Relaxed structures: amorphous Si48La21Y18Al13 oxide

A learned potential made each cell by melting and quenching, and DFT then relaxed it at 0 K.

A cell of the glass, with its volume free (Al5La8O66Si18Y7), relaxed in r2SCAN+rVV10:
104
Lattice="11.1202 0 0 0 11.1202 0 0 0 11.1202" pbc="T T T"
Si 9.537 5.677 0.091
La 7.819 8.359 0.079
O 4.707 1.501 0.271
Al 6.373 5.317 0.28
Si 2.467 6.617 0.292
Y 4.517 10.222 0.314
O 1.429 2 0.363
O 1.172 7.573 0.509
O 9.332 1.229 0.625
O 10.034 9.638 0.729
O 5.674 3.849 0.857
Y 7.917 2.693 1.167
O 6.583 10.112 1.298
O 9.431 6.689 1.363
Y 1.546 4.183 1.474
O 6.409 6.496 1.545
Si 4.875 2.606 1.557
O 3.087 5.938 1.627
O 3.413 2.942 2.11
O 4.182 8.455 2.069
Y 11.056 8.152 2.27
O 3.757 10.946 2.293
O 6.117 1.997 2.446
La 1.734 1.029 2.546
O 8.939 4.283 2.54
O 7.98 8.411 2.701
Si 7.212 9.806 2.744
O 0.231 3.005 2.79
Si 3.345 9.511 2.922
O 0.654 5.897 2.984
O 1.732 9.432 2.956
Y 4.584 6.462 3.101
O 8.303 10.935 3.08
Y 7.916 6.194 3.216
O 9.021 2.028 3.383
Si 9.954 3.426 3.493
O 10.974 0.037 3.557
Si 9.514 0.519 3.831
O 6.129 5.072 3.996
O 6.184 10.172 4.01
Si 1.386 5.722 4.425
O 3.734 9.435 4.55
O 2.744 6.646 4.551
O 5.741 7.695 4.647
O 10.74 8.475 4.631
O 2.685 0.919 4.717
La 6.728 1.512 4.699
O 4.595 2.865 4.839
O 10.027 3.774 5.04
O 1.765 4.267 5.02
Si 5.291 9.193 4.978
O 8.773 6.753 5.158
O 9.072 0.502 5.422
Al 5.559 4.254 5.441
La 1.357 9.976 5.467
Si 3.691 1.769 5.615
Si 10.214 7.307 5.645
O 0.372 6.237 5.655
O 6.868 3.258 6.151
O 4.863 0.838 6.319
O 0.414 0.888 6.315
Y 0.401 3.375 6.527
O 4.899 5.399 6.548
O 5.553 9.47 6.538
Si 10.013 0.707 6.787
O 2.855 2.456 6.82
La 6.65 7.078 6.894
La 2.821 6.504 7.05
O 10.091 7.617 7.246
O 1.912 8.825 7.333
O 9.681 2.075 7.538
Al 5.583 10.923 7.548
O 9.776 10.442 7.642
O 7.304 0.143 7.655
O 8.047 5.652 7.915
La 7.975 3.426 8.18
O 4.6 7.545 8.156
O 10.503 4.672 8.271
Al 9.655 6.244 8.259
Si 2.841 2.676 8.421
O 1.868 3.965 8.432
O 7.752 8.694 8.431
Si 8.303 10.186 8.367
O 1.101 6.599 8.778
O 2.074 1.378 8.994
O 4.327 2.821 9.066
O 5.064 0.269 9.193
La 0.804 8.722 9.292
Al 0.777 4.992 9.465
Si 4.888 7.441 9.718
Si 5.299 1.757 9.865
O 6.806 2.292 9.989
O 5.765 6.107 9.994
O 9.542 6.78 9.967
O 8.589 10.548 9.957
O 0.005 0.17 10.078
O 5.661 8.722 10.314
Si 1.504 0.808 10.406
O 3.433 7.531 10.475
O 2.122 5.189 10.676
O 2.357 10.611 10.822
O 10.823 4.709 11.028
Si 9.785 11.019 11.006
O 8.109 4.785 11.078

A cell of the glass, with its volume free (Al5La8O66Si18Y7), relaxed in r2SCAN+rVV10:
104
Lattice="11.4203 0 0 0 11.4203 0 0 0 11.4203" pbc="T T T"
O 7.079 4.41 0.064
O 2.594 6.067 0.343
O 11.041 2.26 0.406
Y 0.408 6.585 0.427
O 11.377 8.829 0.401
La 5.79 9.08 0.514
O 8.381 1.469 0.683
O 3.466 8.712 0.931
Si 7.022 0.674 1.021
O 7.288 7.007 1.095
O 2.323 3.297 1.156
Si 0.103 10.002 1.537
O 10.404 11.163 1.491
Al 9.933 1.655 1.59
O 1.617 10.588 1.619
O 9.404 3.562 1.7
O 7.327 10.63 1.667
O 4.234 11.01 1.879
Si 3.037 9.882 1.95
O 6.055 1.451 2.109
O 10.169 6.107 2.158
Y 3.443 6.763 2.455
O 1.069 6.877 2.499
O 5.586 8.221 2.632
Si 2.534 3.146 2.718
Si 9.376 4.779 2.753
O 5.284 5.655 2.83
Al 6.715 6.678 2.782
Si 4.744 0.817 2.866
O 11.254 9.211 2.97
O 3.631 1.968 3.136
O 7.902 5.256 3.22
Al 10.748 7.451 3.196
O 9.858 1.454 3.342
O 1.087 2.919 3.442
O 2.975 4.563 3.377
O 3.06 9.232 3.45
La 9.052 10.599 3.494
O 9.05 8.069 3.666
O 10.328 4.255 4.026
Al 10.924 2.568 4.145
O 5.132 0.1 4.278
Y 1.093 5.221 4.362
Y 5.295 9.239 4.502
O 6.766 7.098 4.592
La 5.902 4.509 4.729
O 2.715 6.87 4.692
O 11.355 7.171 4.845
Y 1.331 9.001 4.861
Si 8.095 7.938 4.974
O 7.474 9.473 5.232
O 10.506 10.407 5.238
O 2.007 11.063 5.452
O 0.096 1.799 5.59
Si 3.564 6.827 6.088
O 4.44 8.175 6.124
Si 1.18 0.764 6.243
O 5.254 2.825 6.224
O 4.388 5.488 6.387
O 8.767 7.54 6.378
La 4.319 0.899 6.525
O 0.726 4.835 6.487
O 7.221 4.772 6.746
O 9.598 3.41 6.809
Si 10.642 10.326 6.814
O 2.162 1.769 7.045
La 10.983 6.729 7.101
O 2.279 7.082 7.147
O 0.221 9.034 7.078
O 0.187 0.111 7.407
O 5.319 10.321 7.488
Y 0.187 3.046 7.557
Si 8.46 4.174 7.602
O 9.402 10.279 7.84
La 7.538 8.95 7.852
La 5.453 3.969 8.221
O 9.283 5.477 8.331
Si 2.494 7.517 8.701
O 3.11 9.019 8.666
O 5.105 1.671 8.818
Si 4.603 9.696 8.807
O 7.747 3.471 8.893
O 9.561 7.902 9.231
O 3.613 6.515 9.288
O 10.467 2.467 9.388
O 1.081 7.424 9.479
O 5.758 8.771 9.486
La 11.382 9.676 9.57
Si 9.09 6.424 9.676
O 1.521 2.689 9.929
O 4.222 10.84 9.896
O 7.477 6.516 9.969
Si 4.893 0.875 10.205
O 0.424 0.245 10.307
O 3.894 4.212 10.3
Si 0.192 1.833 10.382
Si 3.77 5.763 10.721
O 9.968 5.651 10.792
Y 8.936 3.414 10.869
O 6.272 0.403 11.01
Al 2.89 2.925 11.009
O 3.97 1.621 11.245
O 5.179 6.352 11.309
Si 6.789 5.948 11.386

A cell of the glass, with its volume free (Al5La7O63Si18Y6), relaxed in r2SCAN+rVV10:
99
Lattice="11.0304 0 0 0 11.0304 0 0 0 11.0304" pbc="T T T"
O 10.054 0.577 0.247
O 6.831 8.688 0.225
Al 3.566 6.228 0.428
La 10.676 9.439 0.356
O 9.2 2.92 0.477
O 4.44 4.726 0.492
Si 5.26 8.73 0.627
O 7.548 0.609 0.687
O 2.21 9.259 0.687
Y 8.336 4.861 0.838
La 4.784 1.412 0.879
O 2.671 2.376 1.043
O 0.626 7.082 1.04
O 8.979 7.214 0.987
Y 0.436 2.039 1.228
O 6.531 3.356 1.18
Si 5.612 4.571 1.67
O 6.472 5.929 1.822
O 0.842 0.005 1.975
O 2.959 6.333 2.049
O 0.602 4.28 2.128
Si 2.128 10.091 2.083
O 5.035 8.574 2.225
Si 7.688 10.959 2.247
O 8.512 9.578 2.266
Y 2.723 3.929 2.506
O 3.485 10.861 2.49
Al 1.482 7.195 2.603
O 6.096 10.949 2.607
O 9.194 5.085 2.873
O 8.411 1.053 3.135
O 4.805 4.346 3.076
Y 8.795 7.497 3.226
O 1.832 8.876 3.164
Si 10.504 4.252 3.301
Al 4.781 10.016 3.335
O 10.31 2.625 3.375
O 10.991 7.072 3.667
La 4.781 6.68 3.839
O 2.303 2.387 3.865
Si 9.336 1.66 4.298
O 2.222 6.511 4.429
O 7.14 6.665 4.449
O 4.261 9.04 4.701
O 0.11 4.734 4.751
O 10.289 0.496 4.94
Si 0.668 6.244 4.936
O 4.364 1.006 4.98
Si 2.877 1.66 5.145
O 8.788 8.72 5.157
O 6.973 10.9 5.22
O 8.65 2.499 5.452
Y 2.107 8.812 5.453
O 1.868 0.393 5.591
Si 7.737 9.67 5.893
Si 6.897 6.859 6.025
Al 5.676 0.692 6.068
O 6.41 8.53 6.115
Si 0.295 0.236 6.151
O 2.923 2.774 6.342
O 0.535 7.021 6.313
O 5.437 6.225 6.366
O 0.359 9.701 6.553
Si 5.025 8.897 7.103
O 6.277 1.899 7.183
O 7.951 6.604 7.184
O 3.446 8.483 7.153
O 5.181 10.507 7.272
O 10.982 1.195 7.422
O 8.255 9.982 7.387
Y 8.69 2.661 7.573
La 9.881 8.08 7.626
Si 2.885 2.944 7.948
O 10.134 4.068 8.155
O 4.378 3.525 8.376
O 1.791 4.068 8.396
O 5.598 8.324 8.522
O 2.584 1.501 8.598
Si 5.775 2.641 8.557
O 6.916 3.783 8.746
La 5.765 5.89 8.748
Al 0.911 1.053 8.936
Si 0.332 3.935 9.15
La 6.849 10.447 9.306
O 8.39 1.339 9.368
La 2.779 9.076 9.513
O 0.362 7.748 9.568
O 0.96 10.477 9.566
O 5.556 1.533 9.7
O 8.806 8.74 9.807
O 0.404 2.47 9.907
O 7.561 6.289 10.146
O 2.412 6.391 10.19
O 0.119 5.101 10.306
Si 0.832 6.544 10.55
Si 8.044 7.691 10.793
Si 8.765 1.477 10.937
O 4.593 7.481 10.871
O 4.774 10.102 10.912

A cell of the glass, with its volume free (Al5La8O64Si17Y7), relaxed in r2SCAN+rVV10:
101
Lattice="11.0832 0 0 0 11.0832 0 0 0 11.0832" pbc="T T T"
O 9.135 7.363 0.077
O 10.379 0.368 0.191
O 10.493 4.289 0.248
Al 5.797 0.666 0.314
O 2.021 0.454 0.576
Y 8.525 5.118 0.585
O 4.509 10.54 0.553
O 7.994 2.976 0.68
O 1.922 8.238 0.658
Si 0.733 3.728 1.013
Si 0.492 0.731 1.196
Si 5.238 5.085 1.235
Y 4.128 8.289 1.3
La 10.414 8.959 1.29
Si 3.29 0.012 1.546
O 0.433 2.267 1.747
O 4.128 6.176 1.653
O 6.418 1.459 1.789
O 4.598 3.768 1.882
O 6.676 5.607 1.858
O 3.809 1.277 2.315
Si 7.808 2.665 2.275
O 1.102 4.64 2.291
O 8.308 9.884 2.269
O 3.113 9.817 2.532
O 0.345 10.848 2.474
O 8.649 4.198 2.72
O 8.863 1.505 2.772
Al 5.115 2.336 2.79
O 10.226 7.783 3.215
Si 8.347 0.049 3.283
O 6.661 3.151 3.417
Al 7.008 4.911 3.495
La 2.996 4.85 3.602
O 5.546 8.276 3.565
O 6.907 0.162 4.088
O 5.388 5.548 4.122
O 4.244 2.761 4.346
La 10.405 4.779 4.396
La 0.065 1.212 4.475
Al 0.323 7.948 4.493
O 9.349 10.657 4.481
Si 5.12 7.088 4.572
La 8.133 8.636 4.588
O 7.952 5.833 4.712
O 1.197 6.421 4.703
Y 3.348 9.766 4.737
O 2.467 0.728 4.79
O 3.542 7.333 4.883
O 1.301 9.274 5.004
O 1.368 3.438 5.134
Si 3.694 1.613 5.333
O 9.6 2.994 5.332
O 4.864 0.455 5.567
Si 6.536 0.36 5.684
O 10.209 8.126 5.816
O 6.038 7.201 5.957
Si 7.332 6.183 6.203
Al 2.303 6.69 6.218
O 2.992 5.044 6.293
O 6.954 10.027 6.371
O 7.093 1.611 6.47
Si 2.191 3.65 6.531
O 10.871 0.671 6.646
O 3.234 2.354 6.723
O 8.361 7.223 6.842
O 10.104 5.359 6.934
O 3.019 9.926 7.006
Y 8.322 3.232 7.118
O 6.875 4.951 7.08
Si 10.169 6.998 7.063
O 0.841 7.132 7.193
La 0.68 9.61 7.371
O 3.506 7.386 7.471
O 1.449 3.61 7.953
Si 3.581 8.906 8.12
Si 10.545 1.027 8.186
O 9.943 2.503 8.618
La 5.164 6.182 8.607
O 9.95 7.761 8.59
O 5.052 9.22 8.638
Y 7.159 9.78 8.575
O 9.32 11.071 8.621
O 4.571 3.873 8.783
O 0.889 0.672 8.883
O 7.161 2.923 9.194
Y 0.074 4.778 9.187
O 2.293 8.869 9.197
O 7.287 7.676 9.297
La 2.719 2.055 9.373
O 8.892 5.482 9.459
Si 8.783 7.106 9.581
Si 5.709 3.296 9.774
O 1.278 6.383 9.885
O 7.034 0.029 10.346
Y 8.672 1.465 10.31
O 3.872 7.229 10.33
Si 2.248 7.568 10.292
O 5.01 2 10.502
O 1.714 3.479 10.824
O 5.816 4.705 10.789

A cell of the glass, with its volume free (Al4La8O63Si18Y6), relaxed in r2SCAN+rVV10:
99
Lattice="11.1079 0 0 0 11.1079 0 0 0 11.1079" pbc="T T T"
O 7.953 5.818 0.247
La 7.462 10.714 0.219
O 3.872 6.065 0.328
O 8.578 8.41 0.403
O 9.863 3.185 0.75
O 1.352 4.617 0.801
O 2.778 8.417 0.791
O 5.77 1.174 0.933
O 4.147 3.322 0.884
La 1.496 2.29 0.966
O 5.755 9.311 1.052
Si 8.535 7.001 1.229
O 6.621 3.827 1.311
Y 3.912 10.511 1.258
O 1.606 0.026 1.537
Si 5.518 2.662 1.504
O 9.962 6.597 1.85
O 10.105 10.757 2.185
Si 9.618 2.834 2.323
Y 3.113 4.92 2.323
Si 2.121 8.192 2.311
O 0.618 8.829 2.338
O 8.542 1.562 2.453
O 7.437 7.117 2.455
Al 6.615 8.693 2.456
Si 0.548 10.44 2.51
O 7.626 10.159 2.604
O 1.924 6.673 2.684
O 11.103 2.513 2.932
O 9.004 4.14 3.038
Si 8.806 0.058 3.086
O 2.789 2.612 3.117
O 3.109 9.185 3.084
O 4.332 0.405 3.188
O 5.385 2.778 3.228
O 4.879 5.844 3.173
Y 6.949 4.768 3.52
Si 4.099 1.884 3.775
La 10.667 5.861 3.9
O 5.617 8.39 3.86
O 0.939 10.965 3.991
Si 5.086 6.922 4.387
O 1.971 4.818 4.512
O 8.956 11.074 4.644
Y 1.337 2.688 4.878
La 4.214 9.972 4.965
O 6.255 6.193 5.201
O 3.747 7.235 5.232
O 3.817 1.733 5.357
O 8.084 2.37 5.415
O 8.342 4.986 5.375
O 0.997 7.25 5.385
O 10.596 3.615 5.612
Al 2.369 6.18 5.578
Si 0.774 10.598 5.565
Al 8.075 0.703 5.932
Si 9.001 3.614 5.87
O 10.749 9.498 5.862
O 9.706 7.089 5.968
O 2.176 9.928 6.044
O 0.487 0.967 6.153
O 6.48 11.093 6.243
Si 11 7.963 6.375
Y 7.668 6.824 6.793
O 6.254 8.516 6.849
O 2.05 3.068 7.174
O 2.509 5.71 7.253
O 9.009 0.334 7.409
Si 6.073 9.989 7.415
O 8.948 3.497 7.546
La 4.21 1.751 7.744
O 4.503 10.33 7.652
O 0.539 8.036 7.865
La 11.04 2.046 8.06
O 6.354 2.632 8.079
Si 2.493 4.357 8.099
O 8.932 8.663 8.122
Y 2.536 9.135 8.118
O 2.126 0.399 8.275
O 7.029 5.247 8.266
Si 7.526 3.685 8.386
Si 8.663 10.224 8.438
O 3.894 3.969 8.821
O 6.998 10.346 8.75
O 1.3 4.303 9.265
O 3.733 7.902 9.456
Si 1.796 0.21 9.854
O 7.989 3.511 9.929
O 1.336 9.757 9.941
O 9.375 10.549 9.853
La 10.51 8.326 10.019
O 0.611 1.3 10.153
O 10.36 5.458 10.288
La 5.598 4.896 10.422
O 1.504 6.756 10.382
Si 0.838 5.26 10.527
O 3.147 0.629 10.657
Si 3.059 7.28 10.748
Al 9.028 4.465 10.968

A cell of the glass, with its volume free (Al5La8O66Si18Y7), relaxed in r2SCAN+rVV10:
104
Lattice="11.3149 0 0 0 11.3149 0 0 0 11.3149" pbc="T T T"
Y 3.533 0.353 0.131
O 10.246 11.198 0.432
O 0.397 6.074 0.493
Si 1.081 2.629 0.581
O 6.083 0.53 0.753
O 7.074 9.292 0.821
Si 0.435 11.106 0.868
O 9.434 4.575 0.952
O 4.019 5.782 0.996
Si 5.99 2.155 1.171
O 0.825 1.298 1.481
O 4.357 2.224 1.516
O 7.779 6.92 1.633
O 9.641 8.751 1.579
O 1.422 3.762 1.697
Si 8.055 8.482 1.832
Al 0.649 5.329 2.058
O 0.591 10.138 2.236
O 3.05 11.134 2.295
O 6.986 2.56 2.364
Si 3.627 6.03 2.546
O 2.027 6.238 2.743
La 8.392 4.972 2.907
Al 10.129 9.799 2.976
O 10.762 5.806 3.211
O 4.456 7.235 3.163
Si 1.961 10.413 3.229
O 4.067 4.603 3.252
O 7.975 9.194 3.295
La 2.738 2.142 3.487
O 9.728 0.042 3.629
O 2.441 8.99 3.858
O 5.489 9.659 4.022
La 7.945 1.192 4.241
Y 0.694 7.29 4.314
Al 4.158 8.558 4.252
O 1.538 0.175 4.364
O 10.806 9.042 4.406
O 9.196 3.328 4.452
O 6.445 4.919 4.551
Si 6.932 9.183 4.586
O 1.578 3.598 4.707
Si 4.871 4.538 4.674
O 4.687 2.916 4.965
O 6.92 7.684 5.142
O 8.828 5.684 5.449
O 7.545 10.289 5.575
Al 7.122 6.093 5.717
Si 9.432 4.223 5.769
O 4.218 5.433 5.787
O 1.424 6.105 5.887
La 11.062 10.881 5.889
Si 1.238 4.513 5.961
O 4.134 8.251 5.957
O 9.358 1.191 6.183
O 6.252 1.293 6.244
O 10.942 4.266 6.415
Si 4.968 2.227 6.462
O 3.618 1.326 6.667
O 8.626 3.569 7.06
O 11.189 8.941 7.332
O 1.932 4.054 7.378
O 6.744 5.885 7.406
Si 4.628 8.684 7.397
Si 9.105 2.043 7.512
O 4.51 10.329 7.531
O 5.096 3.381 7.587
Y 6.922 10.922 7.583
O 1.89 10.857 7.655
Si 3.351 0.206 7.835
Y 3.699 5.365 7.818
O 6.217 8.613 7.853
O 9.142 10.411 8.01
O 8.922 7.683 8.183
Al 7.25 7.271 8.336
Si 9.873 8.98 8.28
O 7.849 1.55 8.413
O 10.415 2.031 8.475
O 3.809 7.765 8.469
Y 0.213 4.058 8.777
La 6.885 3.98 9.087
La 1.467 9.056 9.157
O 3.755 0.7 9.298
O 0.295 6.456 9.305
O 9.426 4.554 9.718
O 4.848 5.197 9.675
O 10.419 9.02 9.83
O 7.199 10.707 9.941
Y 9.193 0.413 9.988
O 7.164 6.79 10.014
O 2.087 4.837 10.051
Si 1.382 6.234 10.515
O 2.396 7.468 10.694
La 9.502 6.885 10.773
La 4.933 7.362 10.785
O 8.604 2.31 10.943
O 11.157 3.077 10.938
O 2.342 2.299 10.979
Si 9.55 3.566 11.038
O 4.838 9.829 10.985
O 5.978 3.104 11.147
O 1.53 10.658 11.08
Y 3.872 3.915 11.183
Si 6.322 10.434 11.253
